Relaxed surfaces of ZrGa2 (Imma)

Miller indices refer to the conventional cell with roughly a = 4.0 Å, b = 6.6 Å, c = 7.9 Å. A slab's termination, or an adsorbate's site, needn't be the most stable one. Unless it was free, the lattice is the bulk crystal's, which may come from another functional.

A (011) slab (12 Ga and 6 Zr atoms), relaxed in r2SCAN:
18
Lattice="4.0005 0 0 2.0003 5.153 0 0 0 29.1585" pbc="T T F"
Ga 4.001 2.009 7.622
Ga 2 3.34 8.239
Zr 2 0.314 8.595
Zr 4.001 2.481 10.475
Ga 2 4.655 10.464
Ga 2 0.667 11.485
Ga 2 2.982 12.57
Ga 4.001 4.158 13.523
Zr 4.001 1.225 13.679
Zr 2 3.376 15.48
Ga 2 0.443 15.636
Ga 4.001 1.618 16.588
Ga 4.001 3.934 17.673
Zr 2 2.12 18.684
Ga 2 5.098 18.694
Zr 4.001 4.286 20.564
Ga 4.001 1.261 20.919
Ga 2 2.591 21.536

A (103) slab (20 Ga and 10 Zr atoms), relaxed in r2SCAN:
30
Lattice="6.6048 0 0 -3.3024 7.1872 0 0 0 24.7624" pbc="T T F"
Ga 0.291 0.47 7.763
Ga 3.012 0.47 7.763
Zr 1.651 3.001 7.841
Ga -0.347 5.05 7.891
Ga 3.65 5.05 7.891
Zr 4.954 2.56 8.511
Zr 1.651 6.452 9.582
Ga 0.343 1.346 10.191
Ga 2.959 1.346 10.191
Ga 0.299 3.888 10.153
Ga 3.003 3.888 10.153
Zr -1.651 5.88 10.611
Zr 4.954 2.622 11.956
Ga 0.331 7.169 12.229
Ga 2.971 7.169 12.229
Ga 0.331 4.671 12.533
Ga 2.971 4.671 12.533
Zr 1.651 2.03 12.807
Zr -1.651 5.959 14.151
Ga -0.299 0.764 14.609
Ga 3.602 0.764 14.609
Ga -0.343 3.306 14.572
Ga 3.646 3.306 14.572
Zr 1.651 5.387 15.18
Zr 1.651 2.092 16.252
Zr 4.954 1.651 16.922
Ga -2.955 6.789 16.871
Ga -0.347 6.789 16.871
Ga -0.291 4.182 16.999
Ga 3.593 4.182 16.999

A (112) slab (20 Ga and 10 Zr atoms), relaxed in r2SCAN:
30
Lattice="5.5276 0 0 -2.4984 7.3066 0 0 0 26.6875" pbc="T T F"
Ga 3.273 4.015 7.489
Ga -0.571 5.932 7.675
Zr 2.09 1.436 8.053
Ga -0.683 2.08 8.175
Ga 0.957 4.005 8.604
Zr 2.244 6.618 8.589
Ga -0.799 6.809 10.105
Ga 3.557 1.255 10.378
Zr 3.482 4.099 10.447
Zr 0.748 2.051 11.033
Ga 0.757 4.926 11.018
Ga 2.556 6.647 11.456
Ga 3.127 2.162 12.68
Ga -0.586 3.893 12.947
Zr -0.608 6.771 13.078
Zr 2.185 4.72 13.609
Ga 4.661 0.291 13.741
Ga 0.948 2.022 14.008
Ga -0.979 4.844 15.232
Zr 3.327 2.134 15.655
Ga 0.819 6.565 15.67
Zr 0.594 0.085 16.241
Ga 0.518 2.929 16.31
Ga 2.376 4.682 16.582
Ga 3.119 0.18 18.083
Zr -0.667 4.873 18.098
Ga 4.758 2.105 18.512
Zr 1.985 2.749 18.635
Ga 2.147 5.559 19.013
Ga 0.803 0.169 19.199

A (001) slab (16 Ga and 8 Zr atoms), relaxed in r2SCAN:
24
Lattice="4.0005 0 0 0 6.6048 0 0 0 29.3095" pbc="T T F"
Ga 0 0.323 7.472
Ga 0 2.98 7.472
Zr 2 4.954 8.175
Zr 2 1.651 9.245
Ga 0 3.626 9.923
Ga 0 6.281 9.923
Ga 2 3.633 11.438
Ga 2 6.274 11.438
Zr 0 1.651 12.143
Zr 0 4.954 13.225
Ga 2 0.328 13.899
Ga 2 2.974 13.899
Ga 0 0.328 15.41
Ga 0 2.974 15.41
Zr 2 4.954 16.085
Zr 2 1.651 17.166
Ga 0 3.633 17.872
Ga 0 6.274 17.872
Ga 2 3.626 19.387
Ga 2 6.281 19.387
Zr 0 1.651 20.064
Zr 0 4.954 21.134
Ga 2 0.323 21.837
Ga 2 2.98 21.837
